Relaxed structures from a DFT study of gaseous Te(vinyl)Cl; name: chloro(vinyl)tellurium

They can include metastable forms and fragments. An ion may have rearranged or come apart. Learned potentials proposed many of the starting structures.

The neutral form of Te(vinyl)Cl (2 C, 1 Cl, 3 H and 1 Te atoms, singlet), relaxed in ωB97X-D3(BJ):
7
pbc="F F F"
Te 0.256 -1.976 -0.617
C -0.18 0.918 0.259
C -0.626 -0.099 -0.459
H -0.717 1.861 0.266
H 0.724 0.852 0.854
H -1.532 -0.023 -1.056
Cl 2.074 -1.533 0.753

The cation of Te(vinyl)Cl (2 C, 1 Cl, 3 H and 1 Te atoms, charge +1, doublet), relaxed in ωB97X-D3(BJ):
7
pbc="F F F"
Te 0.242 -1.927 -0.599
C -0.153 0.917 0.26
C -0.641 -0.096 -0.463
H -0.678 1.867 0.283
H 0.763 0.842 0.836
H -1.558 -0.023 -1.042
Cl 2.025 -1.58 0.724

The anion of Te(vinyl)Cl (2 C, 1 Cl, 3 H and 1 Te atoms, charge -1, doublet), relaxed in ωB97X-D3(BJ):
7
pbc="F F F"
Te 1.843 -0.606 -0.635
C -0.668 1.123 -0.254
C -0.042 -0.016 0.03
H -1.657 1.332 0.149
H -0.226 1.884 -0.891
H -0.5 -0.765 0.669
Cl 1.25 -2.954 0.931
